Relaxed structures from a DFT study of these cases:
- cleavage on the (211) plane of RuAl (Pm-3m)
- the (211) surface of RuAl (Pm-3m); cut between atomic planes 1.22 Å apart, with Ru and Al outermost on both sides

They can include metastable forms, forms that only their symmetry keeps from distorting, and reference structures, such as a clean host or a free molecule. Many lattices were held, and may come from another functional. Learned potentials proposed many of the starting structures, and made any amorphous part.

A slab (13 Al and 13 Ru atoms), relaxed in r2SCAN with the first 6 atoms held:
26
Lattice="4.2157 0 0 0 5.1632 0 0 0 27.1" pbc="T T F"
Ru 0 0 12.335
Al 0 2.582 12.335
Al 2.108 0.861 13.552
Ru 2.108 3.442 13.552
Ru 0 1.721 14.769
Al 0 4.303 14.769
Ru 2.108 3.39 6.349
Al 2.108 0.775 6.371
Ru 0 1.822 7.381
Al 0 4.384 7.49
Ru 2.108 0.012 8.72
Al 2.108 2.589 8.721
Al 0 0.889 9.865
Ru 0 3.458 9.91
Ru 2.108 1.714 11.119
Al 2.108 4.299 11.131
Ru 2.108 0.007 15.985
Al 2.108 2.585 15.973
Al 0 0.832 17.239
Ru 0 3.427 17.194
Ru 2.108 1.709 18.384
Al 2.108 4.295 18.382
Al 0 2.5 19.613
Ru 0 5.063 19.723
Al 2.108 0.946 20.732
Ru 2.108 3.494 20.755

A slab (13 Al and 13 Ru atoms), relaxed in r2SCAN with the first 8 atoms held:
26
Lattice="4.2157 0 0 0 5.1632 0 0 0 28.3" pbc="T T F"
Ru 0 0 12.335
Al 0 2.582 12.335
Al 2.108 0.861 13.552
Ru 2.108 3.442 13.552
Ru 0 1.721 14.769
Al 0 4.303 14.769
Ru 2.108 0 15.986
Al 2.108 2.582 15.986
Ru 2.108 2.887 6.63
Ru 0 1.956 7.399
Al 0 4.496 7.461
Ru 2.108 0.028 8.528
Al 2.108 2.609 8.936
Al 0 0.885 9.889
Ru 0 3.491 9.886
Al 2.108 4.33 11.093
Ru 2.108 1.71 11.156
Al 0 0.869 17.2
Ru 0 3.45 17.194
Ru 2.108 1.705 18.43
Al 2.108 4.29 18.408
Al 0 2.535 19.592
Ru 0 5.146 19.638
Al 2.108 0.848 20.796
Ru 2.108 3.445 20.853
Al 0 4.033 21.887

A slab (13 Al and 13 Ru atoms), relaxed in r2SCAN with the first 8 atoms held:
26
Lattice="4.2157 0 0 0 5.1632 0 0 0 28.3" pbc="T T F"
Ru 4.215 0 12.335
Al 4.215 2.582 12.335
Al 2.107 0.861 13.552
Ru 2.107 3.442 13.552
Ru 4.215 1.721 14.769
Al 4.215 4.303 14.769
Ru 2.107 0 15.986
Al 2.107 2.582 15.986
Ru 2.107 1.095 6.515
Ru 4.215 1.704 7.417
Al 4.215 4.271 7.368
Ru 2.107 0.042 8.657
Al 2.107 2.672 8.712
Ru 4.215 3.51 9.83
Al 4.215 0.916 9.955
Ru 2.107 1.723 11.09
Al 2.107 4.297 11.165
Al 4.215 0.875 17.201
Ru 4.215 3.456 17.193
Ru 2.107 1.715 18.429
Al 2.107 4.302 18.406
Al 4.215 2.539 19.594
Ru 4.215 5.152 19.64
Al 2.107 0.86 20.8
Ru 2.107 3.454 20.848
Al 4.215 4.025 21.888

A slab (13 Al and 13 Ru atoms, net moment 2.5 μB), relaxed in r2SCAN with the first 6 atoms held:
26
Lattice="4.2157 0 0 0 5.1632 0 0 0 27.1" pbc="T T F"
Ru 0 0 12.335
Al 0 2.581 12.335
Al 2.108 0.86 13.552
Ru 2.108 3.442 13.552
Ru 0 1.721 14.769
Al 0 4.302 14.769
Al 2.108 0.76 6.343
Ru 2.105 3.367 6.366
Ru 0 1.832 7.358
Al 4.214 4.395 7.5
Ru 2.107 0.007 8.703
Al 2.106 2.576 8.74
Al 4.215 0.888 9.865
Ru 4.214 3.456 9.911
Ru 2.108 1.709 11.125
Al 2.107 4.299 11.125
Ru 2.108 0.011 15.979
Al 2.109 2.585 15.979
Al 0.001 0.832 17.239
Ru 0.002 3.428 17.193
Ru 2.11 1.714 18.401
Al 2.11 4.307 18.364
Al 0.002 2.488 19.604
Ru 0.001 5.052 19.746
Ru 2.111 3.517 20.738
Al 2.108 0.961 20.761
